Relaxed structures from a DFT study of AlMe2(OiPr) adsorbed on bare TiN(100)

They can include metastable forms and reference structures, such as a clean host or a free molecule. Learned potentials proposed many of the starting structures, and made any amorphous part.

A slab (1 Al, 5 C, 13 H, 52 N, 1 O and 52 Ti atoms), relaxed in r2SCAN+rVV10 with the first 52 atoms held:
124
Lattice="10.77 0 0 0 10.77 0 0 0 30" pbc="T T F"
N 0 0 5
Ti 2.071 0.414 5
N 4.142 0.828 5
Ti 6.213 1.243 5
N 8.285 1.657 5
Ti 10.356 2.071 5
N 1.657 2.485 5
Ti 3.728 2.9 5
N 5.799 3.314 5
Ti 7.87 3.728 5
N 9.941 4.142 5
Ti 1.243 4.557 5
N 3.314 4.971 5
Ti 5.385 5.385 5
N 7.456 5.799 5
Ti 9.527 6.213 5
N 0.828 6.628 5
Ti 2.9 7.042 5
N 4.971 7.456 5
Ti 7.042 7.87 5
N 9.113 8.285 5
Ti 0.414 8.699 5
N 2.485 9.113 5
Ti 4.557 9.527 5
N 6.628 9.941 5
Ti 8.699 10.356 5
Ti 0 0 7.112
N 2.071 0.414 7.112
Ti 4.142 0.828 7.112
N 6.213 1.243 7.112
Ti 8.285 1.657 7.112
N 10.356 2.071 7.112
Ti 1.657 2.485 7.112
N 3.728 2.9 7.112
Ti 5.799 3.314 7.112
N 7.87 3.728 7.112
Ti 9.941 4.142 7.112
N 1.243 4.557 7.112
Ti 3.314 4.971 7.112
N 5.385 5.385 7.112
Ti 7.456 5.799 7.112
N 9.527 6.213 7.112
Ti 0.828 6.628 7.112
N 2.9 7.042 7.112
Ti 4.971 7.456 7.112
N 7.042 7.87 7.112
Ti 9.113 8.285 7.112
N 0.414 8.699 7.112
Ti 2.485 9.113 7.112
N 4.557 9.527 7.112
Ti 6.628 9.941 7.112
N 8.699 10.356 7.112
N 0 0.003 9.236
Ti 2.078 0.415 9.215
N 4.144 0.829 9.234
Ti 6.209 1.246 9.214
N 8.285 1.657 9.238
Ti 10.356 2.085 9.229
N 1.657 2.487 9.234
Ti 3.728 2.894 9.214
N 5.802 3.314 9.233
Ti 7.878 3.748 9.229
N 9.938 4.144 9.243
Ti 1.227 4.556 9.221
N 3.316 4.971 9.232
Ti 5.407 5.387 9.226
N 7.455 5.8 9.249
N 0.824 6.625 9.236
Ti 2.897 7.044 9.218
N 4.972 7.458 9.234
Ti 7.055 7.857 9.227
N 9.115 8.281 9.243
Ti 0.408 8.692 9.221
N 2.485 9.114 9.234
Ti 4.56 9.534 9.215
N 6.631 9.938 9.237
Ti 8.7 10.341 9.227
Ti 9.51 6.209 9.288
Ti 0.008 0.017 11.225
Ti 4.144 0.828 11.227
Ti 8.28 1.638 11.224
Ti 1.671 2.487 11.224
Ti 5.802 3.294 11.226
Ti 3.326 4.964 11.214
Ti 0.904 6.637 11.22
Ti 4.952 7.471 11.226
Ti 2.483 9.124 11.223
Ti 6.62 9.944 11.223
N 7.865 3.705 11.347
Ti 9.957 4.078 11.267
Ti 7.347 5.785 11.334
N 7.027 7.89 11.344
Ti 9.12 8.352 11.259
N 2.078 0.416 11.377
N 6.21 1.24 11.379
N 10.364 2.063 11.387
N 3.728 2.894 11.378
N 1.256 4.555 11.36
N 5.361 5.378 11.364
N 2.902 7.046 11.388
N 0.429 8.706 11.36
N 4.556 9.535 11.379
N 8.699 10.361 11.39
N 9.538 6.218 11.487
O 7.575 5.832 13.418
Al 9.337 6.149 13.391
H 10.204 3.589 13.626
H 5.451 4.112 13.744
H 9.22 8.801 13.716
H 4.948 6.545 13.758
C 10.262 4.56 14.144
C 9.679 7.925 14.201
H 0.555 4.732 14.335
H 10.74 8.167 14.312
H 6.971 3.499 14.447
H 6.087 7.704 14.491
C 6.171 4.233 14.561
C 6.739 5.644 14.55
C 5.652 6.707 14.583
H 9.784 4.366 15.114
H 9.241 7.918 15.209
H 7.366 5.768 15.447
H 5.641 4.033 15.495
H 5.082 6.655 15.514

A slab (1 Al, 5 C, 13 H, 52 N, 1 O and 52 Ti atoms), relaxed in r2SCAN+rVV10 with the first 52 atoms held:
124
Lattice="10.77 0 0 0 10.77 0 0 0 30" pbc="T T F"
N 0 0 5
Ti 2.071 0.414 5
N 4.142 0.828 5
Ti 6.213 1.243 5
N 8.285 1.657 5
Ti 10.356 2.071 5
N 1.657 2.485 5
Ti 3.728 2.9 5
N 5.799 3.314 5
Ti 7.87 3.728 5
N 9.941 4.142 5
Ti 1.243 4.557 5
N 3.314 4.971 5
Ti 5.385 5.385 5
N 7.456 5.799 5
Ti 9.527 6.213 5
N 0.828 6.628 5
Ti 2.9 7.042 5
N 4.971 7.456 5
Ti 7.042 7.87 5
N 9.113 8.285 5
Ti 0.414 8.699 5
N 2.485 9.113 5
Ti 4.557 9.527 5
N 6.628 9.941 5
Ti 8.699 10.356 5
Ti 0 0 7.112
N 2.071 0.414 7.112
Ti 4.142 0.828 7.112
N 6.213 1.243 7.112
Ti 8.285 1.657 7.112
N 10.356 2.071 7.112
Ti 1.657 2.485 7.112
N 3.728 2.9 7.112
Ti 5.799 3.314 7.112
N 7.87 3.728 7.112
Ti 9.941 4.142 7.112
N 1.243 4.557 7.112
Ti 3.314 4.971 7.112
N 5.385 5.385 7.112
Ti 7.456 5.799 7.112
N 9.527 6.213 7.112
Ti 0.828 6.628 7.112
N 2.9 7.042 7.112
Ti 4.971 7.456 7.112
N 7.042 7.87 7.112
Ti 9.113 8.285 7.112
N 0.414 8.699 7.112
Ti 2.485 9.113 7.112
N 4.557 9.527 7.112
Ti 6.628 9.941 7.112
N 8.699 10.356 7.112
Ti 2.052 0.412 9.227
N 4.142 0.828 9.237
Ti 6.234 1.24 9.22
N 8.286 1.658 9.247
Ti 10.343 2.053 9.232
N 1.653 2.483 9.236
Ti 3.73 2.904 9.212
N 5.799 3.312 9.234
Ti 7.873 3.706 9.227
N 9.943 4.14 9.235
Ti 1.248 4.553 9.214
N 3.313 4.97 9.233
Ti 5.379 5.386 9.213
N 7.457 5.795 9.234
Ti 9.528 6.218 9.219
N 0.827 6.629 9.235
Ti 2.899 7.036 9.214
N 4.972 7.456 9.233
Ti 7.043 7.88 9.218
N 9.111 8.289 9.238
Ti 0.407 8.71 9.228
N 2.487 9.113 9.236
Ti 4.564 9.526 9.224
N 6.631 9.945 9.241
N 10.768 10.768 9.244
Ti 8.706 10.373 9.289
Ti 4.128 0.832 11.221
Ti 1.66 2.499 11.222
Ti 5.779 3.313 11.221
Ti 9.953 4.158 11.225
Ti 3.312 4.971 11.226
Ti 7.45 5.784 11.219
Ti 0.837 6.629 11.224
Ti 4.975 7.444 11.223
Ti 9.113 8.211 11.226
Ti 2.506 9.102 11.225
Ti 6.567 9.928 11.239
N 6.189 1.246 11.347
Ti 8.267 1.748 11.331
N 10.373 2.087 11.349
Ti 0.073 10.768 11.286
N 2.086 0.417 11.377
N 3.727 2.905 11.378
N 7.861 3.746 11.375
N 1.249 4.558 11.377
N 5.379 5.385 11.378
N 9.528 6.21 11.389
N 2.902 7.035 11.377
N 7.037 7.86 11.356
N 0.424 8.682 11.364
N 4.555 9.521 11.39
N 8.698 10.345 11.494
O 8.263 1.499 13.427
Al 8.821 10.569 13.401
H 0.822 0.159 13.492
H 9.318 3.932 13.803
H 7.036 3.032 13.961
H 6.571 9.355 14.03
C 10.721 10.499 14.007
H 7.92 8.247 14.15
C 7.63 9.29 14.321
H 0.234 9.477 14.278
C 7.862 2.45 14.4
C 9.008 3.398 14.707
H 10.673 0.311 14.938
H 9.869 2.845 15.091
H 6.539 1.069 15.404
H 8.709 4.145 15.445
H 7.656 9.453 15.405
C 7.352 1.753 15.649
H 8.154 1.182 16.125
H 6.986 2.485 16.371

A slab (1 Al, 5 C, 13 H, 52 N, 1 O and 52 Ti atoms), relaxed in r2SCAN+rVV10 with the first 52 atoms held:
124
Lattice="10.77 0 0 0 10.77 0 0 0 30" pbc="T T F"
N 0 0 5
Ti 2.071 0.414 5
N 4.142 0.828 5
Ti 6.213 1.243 5
N 8.285 1.657 5
Ti 10.356 2.071 5
N 1.657 2.485 5
Ti 3.728 2.9 5
N 5.799 3.314 5
Ti 7.87 3.728 5
N 9.941 4.142 5
Ti 1.243 4.557 5
N 3.314 4.971 5
Ti 5.385 5.385 5
N 7.456 5.799 5
Ti 9.527 6.213 5
N 0.828 6.628 5
Ti 2.9 7.042 5
N 4.971 7.456 5
Ti 7.042 7.87 5
N 9.113 8.285 5
Ti 0.414 8.699 5
N 2.485 9.113 5
Ti 4.557 9.527 5
N 6.628 9.941 5
Ti 8.699 10.356 5
Ti 0 0 7.112
N 2.071 0.414 7.112
Ti 4.142 0.828 7.112
N 6.213 1.243 7.112
Ti 8.285 1.657 7.112
N 10.356 2.071 7.112
Ti 1.657 2.485 7.112
N 3.728 2.9 7.112
Ti 5.799 3.314 7.112
N 7.87 3.728 7.112
Ti 9.941 4.142 7.112
N 1.243 4.557 7.112
Ti 3.314 4.971 7.112
N 5.385 5.385 7.112
Ti 7.456 5.799 7.112
N 9.527 6.213 7.112
Ti 0.828 6.628 7.112
N 2.9 7.042 7.112
Ti 4.971 7.456 7.112
N 7.042 7.87 7.112
Ti 9.113 8.285 7.112
N 0.414 8.699 7.112
Ti 2.485 9.113 7.112
N 4.557 9.527 7.112
Ti 6.628 9.941 7.112
N 8.699 10.356 7.112
Ti 2.063 0.408 9.223
N 4.141 0.828 9.234
Ti 6.216 1.248 9.215
N 8.288 1.654 9.236
Ti 10.358 2.055 9.227
N 1.657 2.487 9.236
Ti 3.734 2.9 9.214
N 5.801 3.314 9.233
Ti 7.866 3.73 9.212
N 9.942 4.143 9.239
Ti 1.243 4.568 9.228
N 3.313 4.972 9.234
Ti 5.383 5.38 9.212
N 7.459 5.8 9.234
Ti 9.534 6.234 9.225
N 0.825 6.631 9.244
Ti 2.886 7.042 9.22
N 4.974 7.456 9.234
Ti 7.064 7.873 9.226
N 9.111 8.286 9.246
N 2.481 9.111 9.237
Ti 4.553 9.529 9.218
N 6.629 9.943 9.233
Ti 8.713 10.343 9.228
N 0.002 10.767 9.244
Ti 0.396 8.698 9.289
Ti 4.14 0.839 11.223
Ti 8.275 1.659 11.222
Ti 1.666 2.503 11.226
Ti 5.8 3.313 11.226
Ti 9.937 4.126 11.224
Ti 3.327 4.974 11.224
Ti 7.457 5.779 11.221
Ti 4.985 7.45 11.219
Ti 2.557 9.119 11.223
Ti 6.608 9.954 11.223
Ti 0.005 0.068 11.269
N 9.522 6.189 11.348
Ti 0.843 6.567 11.259
Ti 9.015 8.273 11.33
N 8.685 10.375 11.342
N 2.087 0.422 11.359
N 6.213 1.25 11.378
N 10.355 2.079 11.387
N 3.735 2.901 11.377
N 7.866 3.727 11.378
N 1.25 4.552 11.389
N 5.386 5.379 11.378
N 2.913 7.04 11.356
N 7.021 7.864 11.377
N 4.558 9.53 11.387
N 0.421 8.701 11.496
O 9.224 8.299 13.42
Al 0.199 8.701 13.41
H 10.763 0.63 13.64
H 7.149 9.957 13.744
H 1.159 6.233 13.754
H 7.446 7.5 13.99
C 0.472 10.535 14.127
H 1.528 0.028 14.24
C 1.281 7.236 14.195
H 2.356 7.438 14.184
C 8.206 8.178 14.404
C 7.555 9.527 14.665
H 8.287 10.237 15.057
H 0.031 10.53 15.133
H 0.984 7.11 15.242
H 6.736 9.431 15.38
H 9.239 6.607 15.46
C 8.769 7.568 15.674
H 9.518 8.228 16.121
H 7.976 7.413 16.408

A slab (1 Al, 5 C, 13 H, 52 N, 1 O and 52 Ti atoms), relaxed in r2SCAN+rVV10 with the first 52 atoms held:
124
Lattice="10.77 0 0 0 10.77 0 0 0 30" pbc="T T F"
N 0 0 5
Ti 2.071 0.414 5
N 4.142 0.828 5
Ti 6.213 1.243 5
N 8.285 1.657 5
Ti 10.356 2.071 5
N 1.657 2.485 5
Ti 3.728 2.9 5
N 5.799 3.314 5
Ti 7.87 3.728 5
N 9.941 4.142 5
Ti 1.243 4.557 5
N 3.314 4.971 5
Ti 5.385 5.385 5
N 7.456 5.799 5
Ti 9.527 6.213 5
N 0.828 6.628 5
Ti 2.9 7.042 5
N 4.971 7.456 5
Ti 7.042 7.87 5
N 9.113 8.285 5
Ti 0.414 8.699 5
N 2.485 9.113 5
Ti 4.557 9.527 5
N 6.628 9.941 5
Ti 8.699 10.356 5
Ti 0 0 7.112
N 2.071 0.414 7.112
Ti 4.142 0.828 7.112
N 6.213 1.243 7.112
Ti 8.285 1.657 7.112
N 10.356 2.071 7.112
Ti 1.657 2.485 7.112
N 3.728 2.9 7.112
Ti 5.799 3.314 7.112
N 7.87 3.728 7.112
Ti 9.941 4.142 7.112
N 1.243 4.557 7.112
Ti 3.314 4.971 7.112
N 5.385 5.385 7.112
Ti 7.456 5.799 7.112
N 9.527 6.213 7.112
Ti 0.828 6.628 7.112
N 2.9 7.042 7.112
Ti 4.971 7.456 7.112
N 7.042 7.87 7.112
Ti 9.113 8.285 7.112
N 0.414 8.699 7.112
Ti 2.485 9.113 7.112
N 4.557 9.527 7.112
Ti 6.628 9.941 7.112
N 8.699 10.356 7.112
N 0 0.002 9.236
Ti 2.075 0.413 9.211
N 4.141 0.83 9.233
Ti 6.21 1.244 9.216
N 8.284 1.656 9.232
Ti 10.351 2.095 9.23
N 1.654 2.489 9.238
Ti 3.724 2.894 9.21
N 5.802 3.316 9.233
Ti 7.886 3.734 9.221
Ti 1.22 4.569 9.236
N 3.311 4.97 9.237
Ti 5.393 5.385 9.221
N 7.461 5.801 9.24
N 0.828 6.625 9.242
Ti 2.881 7.041 9.227
N 4.968 7.456 9.235
Ti 7.052 7.87 9.216
N 9.117 8.281 9.24
Ti 0.414 8.678 9.229
N 2.484 9.113 9.233
Ti 4.558 9.534 9.213
N 6.628 9.941 9.233
Ti 8.697 10.354 9.223
N 9.94 4.142 9.254
Ti 9.543 6.2 9.291
Ti 0.009 0.012 11.219
Ti 4.143 0.832 11.226
Ti 8.27 1.639 11.23
Ti 1.672 2.488 11.225
Ti 5.797 3.307 11.218
Ti 3.336 4.961 11.222
Ti 7.391 5.801 11.232
Ti 4.96 7.462 11.221
Ti 9.096 8.354 11.231
Ti 2.488 9.133 11.221
Ti 6.615 9.939 11.223
N 7.844 3.717 11.333
Ti 9.937 4.045 11.341
Ti 0.901 6.643 11.291
N 2.078 0.415 11.377
N 6.205 1.242 11.378
N 10.365 2.054 11.377
N 3.73 2.895 11.377
N 1.264 4.546 11.363
N 5.384 5.385 11.389
N 2.919 7.051 11.367
N 7.034 7.879 11.356
N 0.417 8.716 11.366
N 4.556 9.534 11.377
N 8.693 10.357 11.389
N 9.52 6.222 11.494
Al 9.764 6.096 13.396
H 1.728 6.851 13.389
H 9.062 1.619 13.515
O 9.769 4.304 13.46
C 0.785 6.801 13.949
H 8.187 8.047 14.095
H 7.821 2.713 14.206
H 7.294 6.545 14.159
C 8.808 2.27 14.358
C 8.282 6.983 14.35
H 0.634 7.809 14.35
H 0.084 2.908 14.491
C 9.853 3.365 14.525
H 1.04 6.145 14.792
H 8.772 1.632 15.243
H 8.441 6.939 15.434
C 9.671 4.062 15.866
H 8.663 4.477 15.94
H 10.39 4.871 15.998
H 9.811 3.352 16.683

The free adsorbate (1 Al, 5 C, 13 H and 1 O atoms), relaxed in r2SCAN+rVV10:
20
pbc="F F F"
Al 1.353 0.489 -0.169
C 2.277 -1.021 0.645
H 3.18 -0.711 1.179
H 2.606 -1.729 -0.123
H 1.654 -1.582 1.345
C 2.244 1.976 -1.041
H 3 1.637 -1.756
H 2.773 2.601 -0.315
H 1.542 2.619 -1.574
C -1.717 -1.351 -0.671
C -1.317 -0.337 0.388
C -2.504 0.481 0.866
O -0.343 0.545 -0.141
H -2.478 -2.036 -0.292
H -0.853 -1.939 -0.986
H -2.118 -0.834 -1.546
H -0.896 -0.881 1.248
H -2.19 1.207 1.616
H -2.939 1.025 0.025
H -3.272 -0.161 1.302

A slab (1 Al, 5 C, 13 H, 52 N, 1 O and 52 Ti atoms), relaxed in rev-vdW-DF2 with the first 52 atoms held:
124
Lattice="10.7851 0 0 0 10.7851 0 0 0 30.042" pbc="T T F"
N 0 0 5.007
Ti 2.074 0.415 5.007
N 4.148 0.829 5.007
Ti 6.222 1.245 5.007
N 8.297 1.659 5.007
Ti 10.37 2.074 5.007
N 1.659 2.489 5.007
Ti 3.733 2.904 5.007
N 5.807 3.319 5.007
Ti 7.881 3.733 5.007
N 9.955 4.148 5.007
Ti 1.245 4.563 5.007
N 3.319 4.978 5.007
Ti 5.393 5.393 5.007
N 7.466 5.807 5.007
Ti 9.54 6.222 5.007
N 0.829 6.637 5.007
Ti 2.904 7.052 5.007
N 4.978 7.466 5.007
Ti 7.052 7.881 5.007
N 9.126 8.297 5.007
Ti 0.415 8.711 5.007
N 2.489 9.126 5.007
Ti 4.563 9.54 5.007
N 6.637 9.955 5.007
Ti 8.711 10.37 5.007
Ti 0 0 7.122
N 2.074 0.415 7.122
Ti 4.148 0.829 7.122
N 6.222 1.245 7.122
Ti 8.297 1.659 7.122
N 10.37 2.074 7.122
Ti 1.659 2.489 7.122
N 3.733 2.904 7.122
Ti 5.807 3.319 7.122
N 7.881 3.733 7.122
Ti 9.955 4.148 7.122
N 1.245 4.563 7.122
Ti 3.319 4.978 7.122
N 5.393 5.393 7.122
Ti 7.466 5.807 7.122
N 9.54 6.222 7.122
Ti 0.829 6.637 7.122
N 2.904 7.052 7.122
Ti 4.978 7.466 7.122
N 7.052 7.881 7.122
Ti 9.126 8.297 7.122
N 0.415 8.711 7.122
Ti 2.489 9.126 7.122
N 4.563 9.54 7.122
Ti 6.637 9.955 7.122
N 8.711 10.37 7.122
N 0.001 0.002 9.249
Ti 2.08 0.415 9.224
N 4.149 0.829 9.248
Ti 6.218 1.247 9.223
Ti 10.371 2.082 9.233
N 1.659 2.49 9.247
Ti 3.733 2.899 9.223
N 5.809 3.318 9.245
Ti 7.883 3.754 9.234
Ti 1.234 4.563 9.227
N 3.322 4.978 9.245
Ti 5.414 5.395 9.236
N 0.826 6.635 9.249
Ti 2.902 7.054 9.226
N 4.98 7.468 9.248
Ti 7.068 7.867 9.242
Ti 0.405 8.705 9.234
N 2.488 9.126 9.248
Ti 4.566 9.546 9.224
N 6.64 9.952 9.25
Ti 8.713 10.353 9.236
N 8.296 1.659 9.251
N 9.951 4.151 9.254
N 7.465 5.809 9.262
Ti 9.521 6.225 9.297
N 9.127 8.294 9.255
Ti 0.01 0.018 11.239
Ti 4.149 0.828 11.242
Ti 8.293 1.645 11.236
Ti 1.671 2.492 11.239
Ti 5.809 3.298 11.238
Ti 3.33 4.971 11.229
Ti 0.902 6.641 11.234
Ti 4.961 7.482 11.24
Ti 2.487 9.136 11.238
Ti 6.626 9.96 11.237
Ti 9.97 4.09 11.259
Ti 9.13 8.363 11.289
N 2.08 0.417 11.392
N 6.219 1.243 11.393
N 10.377 2.072 11.403
N 3.732 2.898 11.392
N 7.878 3.709 11.361
N 1.255 4.56 11.375
N 5.37 5.384 11.381
Ti 7.365 5.787 11.353
N 2.906 7.054 11.401
N 7.036 7.899 11.365
N 0.431 8.72 11.377
N 4.562 9.548 11.393
N 8.71 10.381 11.396
N 9.555 6.222 11.508
O 7.604 5.815 13.45
Al 9.343 6.298 13.429
H 9.054 9.05 13.561
H 5.469 4.098 13.793
H 4.965 6.561 13.8
H 10.365 3.902 13.92
C 9.483 8.179 14.095
C 10.442 4.923 14.345
H 10.523 8.45 14.335
H 0.732 5.163 14.372
H 6.991 3.484 14.524
H 6.122 7.719 14.536
C 6.189 4.231 14.62
C 6.764 5.643 14.593
C 5.68 6.716 14.628
H 8.918 8.159 15.048
H 10.102 4.829 15.393
H 7.402 5.769 15.492
H 5.647 4.047 15.56
H 5.111 6.667 15.569

A slab (1 Al, 5 C, 13 H, 52 N, 1 O and 52 Ti atoms), relaxed in vdW-DF2 with the first 52 atoms held:
124
Lattice="11.0371 0 0 0 11.0371 0 0 0 30.744" pbc="T T F"
N 0 0 5.124
Ti 2.122 0.424 5.124
N 4.245 0.849 5.124
Ti 6.367 1.274 5.124
N 8.491 1.698 5.124
Ti 10.613 2.122 5.124
N 1.698 2.547 5.124
Ti 3.821 2.972 5.124
N 5.943 3.396 5.124
Ti 8.065 3.821 5.124
N 10.188 4.245 5.124
Ti 1.274 4.67 5.124
N 3.396 5.094 5.124
Ti 5.519 5.519 5.124
N 7.641 5.943 5.124
Ti 9.763 6.367 5.124
N 0.849 6.792 5.124
Ti 2.972 7.217 5.124
N 5.094 7.641 5.124
Ti 7.217 8.065 5.124
N 9.339 8.491 5.124
Ti 0.424 8.915 5.124
N 2.547 9.339 5.124
Ti 4.67 9.763 5.124
N 6.792 10.188 5.124
Ti 8.915 10.613 5.124
Ti 0 0 7.288
N 2.122 0.424 7.288
Ti 4.245 0.849 7.288
N 6.367 1.274 7.288
Ti 8.491 1.698 7.288
N 10.613 2.122 7.288
Ti 1.698 2.547 7.288
N 3.821 2.972 7.288
Ti 5.943 3.396 7.288
N 8.065 3.821 7.288
Ti 10.188 4.245 7.288
N 1.274 4.67 7.288
Ti 3.396 5.094 7.288
N 5.519 5.519 7.288
Ti 7.641 5.943 7.288
N 9.763 6.367 7.288
Ti 0.849 6.792 7.288
N 2.972 7.217 7.288
Ti 5.094 7.641 7.288
N 7.217 8.065 7.288
Ti 9.339 8.491 7.288
N 0.424 8.915 7.288
Ti 2.547 9.339 7.288
N 4.67 9.763 7.288
Ti 6.792 10.188 7.288
N 8.915 10.613 7.288
Ti 2.129 0.426 9.438
Ti 6.363 1.277 9.436
Ti 3.82 2.965 9.437
Ti 1.257 4.669 9.449
Ti 2.97 7.219 9.44
Ti 0.416 8.907 9.45
Ti 4.672 9.771 9.438
N 0 0.003 9.475
N 4.247 0.849 9.472
N 8.49 1.698 9.478
Ti 10.612 2.135 9.452
N 1.699 2.549 9.472
N 5.946 3.396 9.471
Ti 8.073 3.85 9.463
N 10.184 4.248 9.481
N 3.4 5.094 9.471
Ti 5.549 5.522 9.457
N 7.64 5.945 9.497
Ti 9.74 6.363 9.533
N 0.845 6.789 9.477
N 5.094 7.643 9.473
Ti 7.233 8.043 9.462
N 9.341 8.486 9.481
N 2.546 9.34 9.473
N 6.795 10.184 9.476
Ti 8.917 10.595 9.451
Ti 0.012 0.027 11.508
Ti 4.246 0.845 11.51
Ti 8.482 1.673 11.505
Ti 1.72 2.551 11.506
Ti 5.946 3.363 11.504
Ti 10.205 4.171 11.538
Ti 3.417 5.083 11.497
Ti 0.935 6.797 11.502
Ti 5.063 7.667 11.505
Ti 9.352 8.57 11.537
Ti 2.539 9.356 11.506
Ti 6.779 10.189 11.504
N 2.129 0.427 11.645
N 6.363 1.27 11.648
N 3.821 2.965 11.646
N 8.059 3.793 11.617
N 1.289 4.666 11.628
N 5.496 5.511 11.648
N 7.198 8.086 11.616
N 0.44 8.925 11.629
N 4.667 9.771 11.647
N 10.62 2.119 11.656
Ti 7.511 5.931 11.654
N 2.972 7.221 11.656
N 8.915 10.616 11.657
N 9.793 6.375 11.825
O 7.799 5.979 13.776
Al 9.593 6.333 13.773
H 10.464 3.806 14.112
H 9.437 8.998 14.121
H 5.671 4.247 14.225
H 5.176 6.78 14.228
C 10.556 4.786 14.605
C 9.899 8.127 14.61
H 0.592 4.966 14.73
H 10.959 8.371 14.731
H 7.19 3.653 14.937
H 6.359 7.901 14.944
C 6.397 4.397 15.03
C 6.982 5.817 14.97
C 5.905 6.911 15.034
H 10.135 4.634 15.609
H 9.457 8.104 15.616
H 7.65 5.947 15.833
H 5.88 4.237 15.98
H 5.365 6.861 15.983

A slab (52 N and 52 Ti atoms), relaxed in rev-vdW-DF2 with the first 52 atoms held:
104
Lattice="10.7851 0 0 0 10.7851 0 0 0 30.042" pbc="T T F"
N 0 0 5.007
Ti 2.074 0.415 5.007
N 4.148 0.829 5.007
Ti 6.222 1.245 5.007
N 8.297 1.659 5.007
Ti 10.37 2.074 5.007
N 1.659 2.489 5.007
Ti 3.733 2.904 5.007
N 5.807 3.319 5.007
Ti 7.881 3.733 5.007
N 9.955 4.148 5.007
Ti 1.245 4.563 5.007
N 3.319 4.978 5.007
Ti 5.393 5.393 5.007
N 7.466 5.807 5.007
Ti 9.54 6.222 5.007
N 0.829 6.637 5.007
Ti 2.904 7.052 5.007
N 4.978 7.466 5.007
Ti 7.052 7.881 5.007
N 9.126 8.297 5.007
Ti 0.415 8.711 5.007
N 2.489 9.126 5.007
Ti 4.563 9.54 5.007
N 6.637 9.955 5.007
Ti 8.711 10.37 5.007
Ti 0 0 7.122
N 2.074 0.415 7.122
Ti 4.148 0.829 7.122
N 6.222 1.245 7.122
Ti 8.297 1.659 7.122
N 10.37 2.074 7.122
Ti 1.659 2.489 7.122
N 3.733 2.904 7.122
Ti 5.807 3.319 7.122
N 7.881 3.733 7.122
Ti 9.955 4.148 7.122
N 1.245 4.563 7.122
Ti 3.319 4.978 7.122
N 5.393 5.393 7.122
Ti 7.466 5.807 7.122
N 9.54 6.222 7.122
Ti 0.829 6.637 7.122
N 2.904 7.052 7.122
Ti 4.978 7.466 7.122
N 7.052 7.881 7.122
Ti 9.126 8.297 7.122
N 0.415 8.711 7.122
Ti 2.489 9.126 7.122
N 4.563 9.54 7.122
Ti 6.637 9.955 7.122
N 8.711 10.37 7.122
Ti 2.074 0.415 9.23
Ti 6.222 1.244 9.23
Ti 10.37 2.074 9.231
Ti 3.733 2.904 9.23
Ti 7.881 3.733 9.231
Ti 1.244 4.563 9.23
Ti 5.393 5.393 9.231
Ti 9.54 6.222 9.23
Ti 2.904 7.052 9.23
Ti 7.052 7.881 9.231
Ti 0.415 8.711 9.23
Ti 4.563 9.541 9.23
Ti 8.711 10.37 9.23
N 0 0 9.253
N 4.148 0.83 9.253
N 8.296 1.659 9.253
N 1.659 2.489 9.253
N 5.807 3.318 9.253
N 9.955 4.148 9.253
N 3.318 4.978 9.253
N 7.467 5.807 9.253
N 0.83 6.637 9.253
N 4.978 7.467 9.253
N 9.126 8.296 9.253
N 2.489 9.126 9.253
N 6.637 9.955 9.253
Ti 0 0 11.245
Ti 4.148 0.83 11.245
Ti 8.296 1.659 11.245
Ti 1.659 2.489 11.245
Ti 5.807 3.318 11.245
Ti 9.955 4.148 11.245
Ti 3.318 4.978 11.245
Ti 7.466 5.807 11.245
Ti 0.83 6.637 11.245
Ti 4.978 7.467 11.245
Ti 9.126 8.296 11.245
Ti 2.489 9.126 11.245
Ti 6.637 9.956 11.245
N 2.074 0.415 11.397
N 6.222 1.244 11.397
N 10.37 2.074 11.397
N 3.733 2.904 11.397
N 7.881 3.733 11.397
N 1.244 4.563 11.397
N 5.392 5.393 11.397
N 9.541 6.222 11.397
N 2.904 7.052 11.397
N 7.052 7.881 11.397
N 0.415 8.711 11.397
N 4.563 9.541 11.397
N 8.711 10.37 11.397
